Relaxed structures: In0.1875Al0.125Ga0.6875As/GaAs on GaAs(001)

Each layer is strained to the substrate's lattice, and an alloy is one quasirandom cell.

A superlattice of the two layers (Al2As48Ga41In5), relaxed in r2SCAN:
96
Lattice="7.9917 0 0 0 7.9917 0 0 0 34.3902" pbc="T T T"
Ga -0.001 3.996 0.732
In 0 0.001 0.775
In 3.995 0 0.782
Ga 3.995 3.996 0.769
As 1.975 3.996 2.184
As 6.015 3.995 2.184
As 1.995 0 2.402
As 5.996 0 2.401
Ga 1.976 2.054 3.696
Ga 6.014 2.054 3.697
Ga 1.975 5.937 3.696
Ga 6.013 5.937 3.695
As 3.995 2.104 5.061
As 3.995 5.888 5.06
As -0.001 2.009 5.153
As 7.989 5.981 5.151
Ga 0.001 3.997 6.567
Ga 3.996 3.997 6.564
Al -0.001 7.988 6.584
In 3.994 7.991 6.573
As 1.999 3.987 7.972
As 5.994 3.995 7.971
As 6.086 0 8.108
As 1.901 7.988 8.109
Al 1.984 2.041 9.448
Ga 1.983 5.936 9.445
Ga 6.008 5.941 9.448
Ga 6.009 2.049 9.451
As 3.994 2.091 10.834
As 3.996 5.904 10.836
As 0.004 2.11 10.868
As 0 5.885 10.869
In 3.998 0.002 12.366
In 7.991 0.002 12.37
Ga 3.997 3.997 12.357
Ga 7.99 3.997 12.394
As 2.007 3.997 13.809
As 5.985 3.998 13.811
As 2 0.001 13.99
As 5.993 0.001 13.992
Ga 2.001 2.042 15.303
Ga 5.991 2.043 15.304
Ga 2.002 5.952 15.302
Ga 5.991 5.952 15.304
As 0.001 2.028 16.713
As 3.996 2.026 16.719
As 0.001 5.965 16.713
As 3.996 5.968 16.719
Ga 0 0.001 18.099
Ga 3.996 0.001 18.104
Ga 0 3.996 18.151
Ga 3.996 3.997 18.153
As 1.997 0.001 19.521
As 5.995 0.001 19.521
As 1.998 3.997 19.555
As 5.995 3.996 19.555
Ga 1.998 1.992 20.948
Ga 5.994 1.992 20.948
Ga 1.998 6.001 20.948
Ga 5.994 6.001 20.948
As 0 1.995 22.36
As 3.996 1.995 22.359
As 0 5.998 22.36
As 3.996 5.998 22.359
Ga 0 0 23.77
Ga 3.996 0 23.771
Ga 0 3.996 23.769
Ga 3.996 3.996 23.77
As 1.998 0.001 25.176
As 5.995 0.001 25.176
As 1.998 3.996 25.184
As 5.995 3.996 25.184
Ga 1.997 1.993 26.59
Ga 5.995 1.993 26.59
Ga 1.997 6 26.59
Ga 5.995 6 26.59
As 0 1.986 28.002
As 3.996 1.987 27.998
As 0 6.006 28.002
As 3.996 6.005 27.998
Ga 0 0 29.438
Ga 3.996 0 29.431
Ga 0 3.996 29.387
Ga 3.996 3.996 29.384
As 2 3.996 30.782
As 5.992 3.996 30.782
As 2.002 0.001 30.857
As 5.99 0.001 30.857
Ga 2.001 2.034 32.23
Ga 5.99 2.034 32.23
Ga 2.001 5.959 32.23
Ga 5.99 5.959 32.23
As 0 2.081 33.626
As 3.996 2.088 33.642
As 0 5.912 33.626
As 3.996 5.904 33.642
